Relaxed structures from a DFT study of these cases:
- MoCl5 adsorbed on a full inhibitor layer of 2,2,6,6-tetramethyl-3,5-heptanedione (enol) (bound by Hthd + NH2* → C11H19O2* + NH3; 1.7 per nm²) on amorphous Si3N4 with 4.3 NH2 and 4.3 NH per nm²
- the reaction N-H* + MoCl5 → N-MoCl4* + HCl at a full inhibitor layer of 2,2,6,6-tetramethyl-3,5-heptanedione (enol) (bound by Hthd + NH2* → C11H19O2* + NH3; 1.7 per nm²) on amorphous Si3N4 with 4.3 NH2 and 4.3 NH per nm²
- the reaction [C11H19O2]* + MoCl5 → Cl* + [C11H19O2]MoCl4 at a full inhibitor layer of 2,2,6,6-tetramethyl-3,5-heptanedione (enol) (bound by Hthd + NH2* → C11H19O2* + NH3; 1.7 per nm²) on amorphous Si3N4 with 4.3 NH2 and 4.3 NH per nm²
- MoCl5 adsorbed on a full inhibitor layer of 2,2,6,6-tetramethyl-3,5-heptanedione (enol) (bound by Hthd + NH2* → C11H19O2* + NH3; 1.7 per nm²), less one molecule per cell, on amorphous Si3N4 with 4.3 NH2 and 4.3 NH per nm²
- the reaction N-H* + MoCl5 → N-MoCl4* + HCl at a full inhibitor layer of 2,2,6,6-tetramethyl-3,5-heptanedione (enol) (bound by Hthd + NH2* → C11H19O2* + NH3; 1.7 per nm²), less one molecule per cell, on amorphous Si3N4 with 4.3 NH2 and 4.3 NH per nm²
- the reaction [C11H19O2]* + MoCl5 → Cl* + [C11H19O2]MoCl4 at a full inhibitor layer of 2,2,6,6-tetramethyl-3,5-heptanedione (enol) (bound by Hthd + NH2* → C11H19O2* + NH3; 1.7 per nm²), less one molecule per cell, on amorphous Si3N4 with 4.3 NH2 and 4.3 NH per nm²

They can include metastable forms and reference structures, such as a clean host or a free molecule. Learned potentials proposed many of the starting structures, and made any amorphous part.

A slab (C11Cl5H45MoN45O2Si31, net moment 1 μB), relaxed in r2SCAN+rVV10 with the first 39 atoms held:
140
Lattice="10.7284 0 0 0.5929 10.8538 0 0 0 27.5" pbc="T T F"
H 2.188 4.547 6
H 5.754 2.33 6.18
H 10.494 4.261 6.169
H 3.997 7.335 6.398
H 6.981 8.052 6.417
H 3.483 2.948 6.589
H 6.258 10.457 6.727
H 5.228 4.859 6.786
Si 1.007 4.577 6.898
H 1.956 8.568 7.009
H 10.335 1.802 7.178
N 3.734 6.919 7.282
Si 5.192 1.868 7.478
N 3.711 2.662 7.536
N 8.811 6.255 7.483
H 2.967 10.382 7.474
N 5.474 0.144 7.553
H 8.732 0.884 7.605
H 11.187 8.916 7.608
N 0.959 6.191 7.706
Si 7.428 7.49 7.714
N 8.138 0.096 7.828
Si 4.791 5.75 7.882
Si 2.231 7.385 7.867
N 10.335 8.554 8.019
N 1.193 3.546 8.275
Si 10.277 6.88 8.401
N 3.258 10.443 8.433
Si 10.619 2.415 8.501
N 6.178 6.616 8.522
Si 6.697 0.455 8.707
N 6.376 2.136 8.839
Si 2.889 3.427 8.774
Si 9.291 9.658 8.783
Si 8.696 4.95 8.914
N 7.897 8.588 8.904
N 9.094 3.269 8.985
N 3.942 4.813 9.137
N 2.371 7.853 9.543
Si 2.259 0.793 9.625
N 0.541 1.14 9.551
Si 3.484 9.263 9.614
N 9.806 5.956 9.785
Si 7.502 3.024 9.855
N 7.269 4.742 9.871
N 4.982 8.647 9.942
N 3.058 2.269 10.02
Si 6.627 8.965 9.992
Si 6.411 6.185 10.205
N 7.09 10.555 10.33
N 9.631 10.553 10.298
Si 3.909 5.077 10.826
N 3.421 10.532 10.805
Si 10.516 0.278 10.881
Si 1.932 7.054 11.072
N 4.984 6.277 11.164
N 6.861 7.676 11.168
N 2.295 5.352 11.332
N 7.803 2.486 11.473
Si 10 5.764 11.458
N 0.979 9.658 11.515
Si 8.41 10.346 11.5
N 4.624 3.798 11.628
Si 4.93 7.943 11.564
Si 3.637 2.464 11.654
N 11.098 7.051 11.755
N 10.514 4.168 11.933
N 4.724 1.274 12.234
N 3.041 7.967 12.167
N 10.496 1.36 12.264
Si 9.428 2.769 12.333
N 8.971 8.845 12.257
Si 4.376 10.711 12.256
Si 1.435 4.284 12.449
N 8.596 6.024 12.39
Si 10.633 8.588 12.383
H 5.036 4.069 12.523
Si 6.443 1.774 12.577
N 2.192 2.735 12.627
Si 7.894 7.558 12.561
N 5.196 9.279 12.632
Si 2.094 9.443 12.808
N 7.277 0.312 12.873
H 3.232 7.367 13.001
H 8.507 5.418 13.197
N 2.329 0.008 13.271
Si 1.263 1.397 13.25
H 5.927 9.228 13.339
H 7.746 0.16 13.766
N 0.836 8.881 13.806
N 6.217 2.849 13.857
N 9.044 3.083 13.963
N 7.088 7.778 14.034
N 1.589 5.017 14.113
H 7.011 3.34 14.244
H 2.651 5.382 14.188
Cl 4.338 6.036 14.297
H 9.552 3.811 14.444
H 6.37 7.132 14.353
H 5.408 2.813 14.455
H 8.98 2.267 14.567
H 0.852 8.404 14.695
H 3.831 1.224 14.785
O 0.903 1.61 14.844
H 7.647 8.108 14.808
O 9.062 0.438 15.118
Cl 9.64 6.288 15.375
H 3.152 2.694 15.501
H 3.763 9.812 15.55
C 3.553 1.706 15.72
Mo 1.016 5.35 15.825
C 1.162 0.842 15.926
H 7.608 9.996 15.878
C 9.491 0.155 16.241
H 4.461 1.837 16.314
C 2.578 0.836 16.513
C 3.726 10.254 16.546
C 0.166 0.188 16.577
Cl 1.53 7.466 16.609
H 8.606 8.691 16.58
H 7.248 1.503 16.699
C 8.084 9.63 16.79
Cl 10.544 3.726 16.911
H 4.744 10.285 16.944
Cl 2.807 4.717 17.128
H 3.134 9.605 17.19
C 9.061 10.671 17.341
H 7.303 9.422 17.525
H 1.05 10.553 17.493
C 7.71 1.128 17.615
C 2.509 1.346 17.968
H 8.379 1.899 18.004
H 2.047 2.328 18.028
H 6.927 0.951 18.356
H 3.524 1.419 18.366
H 10.243 9.233 18.478
H 1.95 0.658 18.603
C 9.677 10.154 18.639
H 9.739 0.04 19.101
H 8.88 9.931 19.351

A slab (C11H45N45O2Si31), relaxed in r2SCAN+rVV10 with the first 39 atoms held:
134
Lattice="10.7284 0 0 0.5929 10.8538 0 0 0 27.5" pbc="T T F"
H 2.188 4.547 6
H 5.754 2.33 6.18
H 10.494 4.261 6.169
H 3.997 7.335 6.398
H 6.981 8.052 6.417
H 3.483 2.948 6.589
H 6.258 10.457 6.727
H 5.228 4.859 6.786
Si 1.007 4.577 6.898
H 1.956 8.568 7.009
H 10.335 1.802 7.178
N 3.734 6.919 7.282
Si 5.192 1.868 7.478
N 3.711 2.662 7.536
N 8.811 6.255 7.483
H 2.967 10.382 7.474
N 5.474 0.144 7.553
H 8.732 0.884 7.605
H 11.187 8.916 7.608
N 0.959 6.191 7.706
Si 7.428 7.49 7.714
N 8.138 0.096 7.828
Si 4.791 5.75 7.882
Si 2.231 7.385 7.867
N 10.335 8.554 8.019
N 1.193 3.546 8.275
Si 10.277 6.88 8.401
N 3.258 10.443 8.433
Si 10.619 2.415 8.501
N 6.178 6.616 8.522
Si 6.697 0.455 8.707
N 6.376 2.136 8.839
Si 2.889 3.427 8.774
Si 9.291 9.658 8.783
Si 8.696 4.95 8.914
N 7.897 8.588 8.904
N 9.094 3.269 8.985
N 3.942 4.813 9.137
N 2.371 7.853 9.543
Si 2.256 0.793 9.618
N 0.532 1.132 9.564
Si 3.484 9.259 9.63
Si 7.502 3.03 9.841
N 9.796 5.969 9.782
N 7.275 4.743 9.89
N 3.068 2.262 10.002
N 4.977 8.622 9.994
Si 6.632 8.92 10.032
Si 6.423 6.2 10.215
N 7.094 10.531 10.349
N 9.636 10.5 10.321
Si 3.925 5.088 10.827
N 3.421 10.557 10.811
Si 10.513 0.255 10.897
Si 1.973 7.059 11.094
N 7.017 7.602 11.111
N 5.016 6.276 11.247
N 2.298 5.337 11.264
Si 10.044 5.739 11.435
N 7.804 2.479 11.461
Si 8.412 10.301 11.522
Si 3.643 2.445 11.63
N 4.621 3.787 11.619
Si 4.719 7.939 11.617
N 0.962 9.675 11.614
N 10.538 4.107 11.772
N 0.394 7.038 11.756
N 3.044 7.987 12.128
N 4.733 1.27 12.246
N 10.474 1.346 12.275
Si 9.45 2.785 12.268
Si 4.38 10.702 12.261
Si 1.454 4.256 12.374
Si 10.649 8.554 12.422
N 8.977 8.833 12.378
Si 6.458 1.759 12.534
H 5.092 3.999 12.496
N 8.743 6.016 12.508
Si 7.922 7.494 12.546
N 2.194 2.685 12.584
N 5.227 9.27 12.614
Si 2.151 9.347 12.826
N 7.28 0.304 12.879
Si 1.264 1.368 13.205
H 8.506 5.284 13.166
N 2.927 10.823 13.315
H 5.913 9.199 13.356
H 7.77 0.196 13.763
N 6.269 2.883 13.809
N 9.109 3.228 13.913
N 1.536 4.951 13.948
N 0.883 8.78 13.871
N 7.005 7.588 14.01
H 1.175 5.88 14.102
H 7.121 3.314 14.157
H 6.292 6.883 14.157
H 9.862 3.804 14.274
H 9.027 2.418 14.527
H 5.608 2.66 14.537
H 1.013 8.103 14.607
H 3.647 1.607 14.8
O 0.858 1.696 14.803
H 1.434 4.36 14.758
H 7.545 7.69 14.859
O 8.959 0.659 15.222
H 7.624 9.863 15.547
H 3.006 3.045 15.597
H 9.637 8.279 15.674
C 3.416 2.048 15.769
H 3.88 10.163 15.771
C 1.101 1.001 15.919
C 9.494 0.067 16.157
H 4.348 2.157 16.329
C 0.15 0.248 16.534
C 2.477 1.156 16.579
C 7.774 10.078 16.605
C 9.726 8.518 16.736
C 3.733 10.632 16.744
H 6.813 0.237 16.784
H 10.773 8.387 17.021
C 9.242 9.949 17.007
H 7.168 9.381 17.19
H 4.708 10.756 17.223
H 9.125 7.808 17.311
H 3.134 9.966 17.366
H 1.063 10.596 17.433
H 1.795 2.775 17.875
C 2.279 1.8 17.964
H 3.252 1.944 18.44
C 9.38 10.27 18.502
H 1.667 1.177 18.617
H 8.54 0.461 18.704
H 10.385 10.079 18.88
H 8.69 9.644 19.072

A molecule (C11Cl4H19MoO2, net moment 1 μB), relaxed in r2SCAN+rVV10:
37
C11Cl4H19MoO2
C -1.984 -2.922 -0.408
C -1.601 -1.691 0.413
C -0.846 -2.131 1.682
C -2.852 -0.911 0.81
C -0.595 -0.857 -0.387
O 0.157 -1.366 -1.193
C -0.454 0.607 -0.052
C 0.788 1.149 -0.644
O 0.546 1.852 -1.64
C 2.197 0.967 -0.157
C 3.082 0.599 -1.355
C 2.297 -0.093 0.936
C 2.617 2.342 0.407
H -2.495 -2.628 -1.326
H -2.655 -3.553 0.176
H -1.103 -3.5 -0.682
H -1.496 -2.777 2.276
H -0.565 -1.278 2.304
H 0.055 -2.69 1.427
H -2.626 -0.02 1.398
H -3.488 -1.551 1.426
H -3.427 -0.607 -0.064
H -0.592 0.803 1.01
H 3.022 1.359 -2.133
H 4.118 0.523 -1.02
H 2.775 -0.358 -1.776
H 3.328 -0.14 1.292
H 1.665 0.147 1.793
H 2.023 -1.078 0.56
H 3.646 2.27 0.764
H 1.982 2.644 1.242
H 2.562 3.11 -0.364
Mo -1.647 2.106 -1.243
Cl -1.286 3.63 -2.835
Cl -3.83 2.288 -0.641
Cl -1.109 3.428 0.592
Cl -2.207 0.328 -2.585

A molecule (C11Cl4H19MoO2, net moment 1 μB), relaxed in r2SCAN+rVV10:
37
C11Cl4H19MoO2
C -0.724 -3.022 -1.711
C -1.464 -2.009 -0.82
C -1.704 -2.614 0.561
C -2.806 -1.634 -1.467
C -0.609 -0.758 -0.768
O -0.408 -0.208 -1.906
C -0.078 -0.226 0.407
C 0.64 0.969 0.428
O 0.896 1.619 -0.645
C 1.175 1.614 1.691
C 0.823 0.824 2.948
C 0.586 3.031 1.783
C 2.704 1.696 1.537
H -0.561 -2.616 -2.708
H -1.324 -3.93 -1.795
H 0.246 -3.287 -1.285
H -2.322 -3.506 0.454
H -2.232 -1.923 1.221
H -0.771 -2.915 1.04
H -3.348 -0.909 -0.857
H -3.422 -2.529 -1.563
H -2.655 -1.206 -2.457
H -0.278 -0.726 1.338
H 1.244 -0.183 2.927
H 1.238 1.336 3.817
H -0.257 0.751 3.093
H 0.997 3.534 2.66
H 0.835 3.614 0.897
H -0.5 3 1.883
H 3.128 2.18 2.419
H 2.975 2.274 0.655
H 3.144 0.702 1.445
Mo 0.773 1.245 -2.601
Cl 2.518 -0.267 -2.206
Cl -1.113 2.607 -2.633
Cl 2.193 2.956 -3.052
Cl 0.463 0.515 -4.729

A molecule (C11Cl4H19MoO2, net moment 1 μB), relaxed in r2SCAN+rVV10:
37
C11Cl4H19MoO2
C -1.05 -3.058 -1.424
C -1.438 -2.133 -0.26
C -1.013 -2.759 1.065
C -2.959 -1.903 -0.264
C -0.783 -0.788 -0.498
O -1.108 -0.233 -1.615
C 0.101 -0.178 0.374
C 0.747 1.034 0.072
O 0.496 1.69 -0.985
C 1.782 1.625 1.014
C 2.389 2.888 0.406
C 2.887 0.593 1.282
C 1.062 1.977 2.328
H -1.351 -2.63 -2.38
H -1.549 -4.021 -1.3
H 0.027 -3.231 -1.447
H -1.519 -3.719 1.183
H -1.289 -2.134 1.916
H 0.062 -2.946 1.099
H -3.258 -1.228 0.54
H -3.466 -2.858 -0.12
H -3.286 -1.472 -1.21
H 0.355 -0.679 1.293
H 1.627 3.643 0.215
H 3.123 3.302 1.1
H 2.889 2.673 -0.539
H 3.633 1.035 1.944
H 2.504 -0.306 1.764
H 3.385 0.302 0.355
H 0.25 2.685 2.151
H 1.778 2.437 3.012
H 0.648 1.094 2.815
Mo -0.934 1.55 -2.427
Cl 0.698 0.637 -3.811
Cl -2.4 2.226 -0.729
Cl -0.433 3.687 -3.002
Cl -2.609 1.201 -3.917
